Relaxed crystal structures

Tc3Co (P63/mmc), relaxed in OFR2:
{"group": "P6_3/mmc", "cell": {"a": 5.313, "c": 4.25}, "sites": [["Tc", "6h", 0.8329, 0.6658, 0.25], ["Co", "2c", "1/3", "2/3", 0.25]]}

Re3Co (Pmmn), relaxed in r2SCAN:
{"group": "Pmmn", "origin": 1, "cell": {"a": 5.391, "b": 4.323, "c": 4.655}, "sites": [["Co", "2a", 0, 0, 0.6703], ["Re", "2b", 0, 0.5, 0.3361], ["Re", "4f", 0.2473, 0, 0.1692]]}

Tc3Co (Pmmn), relaxed in r2SCAN:
{"group": "Pmmn", "origin": 1, "cell": {"a": 5.343, "b": 4.271, "c": 4.625}, "sites": [["Co", "2a", 0, 0, 0.6695], ["Tc", "2b", 0, 0.5, 0.3397], ["Tc", "4f", 0.2483, 0, 0.1693]]}

Tc3Co (Pmmn), relaxed in r2SCAN:
{"group": "Pmmn", "origin": 1, "cell": {"a": 2.703, "b": 4.283, "c": 9.271}, "sites": [["Co", "2a", 0, 0, 0.0362], ["Tc", "2b", 0, 0.5, 0.1976], ["Tc", "2b", 0, 0.5, 0.7146], ["Tc", "2a", 0, 0, 0.5447]]}

Tc3Co (Pmm2), relaxed in r2SCAN:
{"group": "Pmm2", "cell": {"a": 5.371, "b": 4.28, "c": 9.245}, "sites": [["Co", "1a", 0, 0, 0.08], ["Tc", "1c", 0.5, 0, 0.0825], ["Tc", "2f", 0.247, 0.5, 0.1602], ["Tc", "2e", 0.2434, 0, 0.3276], ["Co", "1b", 0, 0.5, 0.4161], ["Tc", "1d", 0.5, 0.5, 0.4112], ["Tc", "1a", 0, 0, 0.577], ["Tc", "1c", 0.5, 0, 0.5831], ["Tc", "2f", 0.2451, 0.5, 0.6713], ["Tc", "2e", 0.2426, 0, 0.8412], ["Co", "1b", 0, 0.5, 0.9167], ["Co", "1d", 0.5, 0.5, 0.9103]]}

Mg3Co (P63cm), relaxed in r2SCAN:
{"group": "P6_3cm", "cell": {"a": 7.973, "c": 8.335}, "sites": [["Mg", "2a", 0, 0, 0.3213], ["Mg", "4b", "1/3", "2/3", 0.1912], ["Mg", "6c", 0.2805, 0, 0.0761], ["Mg", "6c", 0.3756, 0, 0.4182], ["Co", "6c", 0.3277, 0, 0.7468]]}

Tc3Co (R-3m), relaxed in r2SCAN:
{"group": "R-3m", "cell": {"a": 5.324, "c": 19.307}, "sites": [["Co", "3a", 0, 0, 0], ["Co", "6c", 0, 0, 0.2221], ["Tc", "9e", 0.5, 0, 0], ["Tc", "18h", 0.5013, 0.4987, 0.2211]]}

Re3Co (R-3m), relaxed in r2SCAN:
{"group": "R-3m", "cell": {"a": 5.368, "c": 19.537}, "sites": [["Co", "3a", 0, 0, 0], ["Co", "6c", 0, 0, 0.2225], ["Re", "9e", 0.5, 0, 0], ["Re", "18h", 0.5007, 0.4993, 0.2214]]}
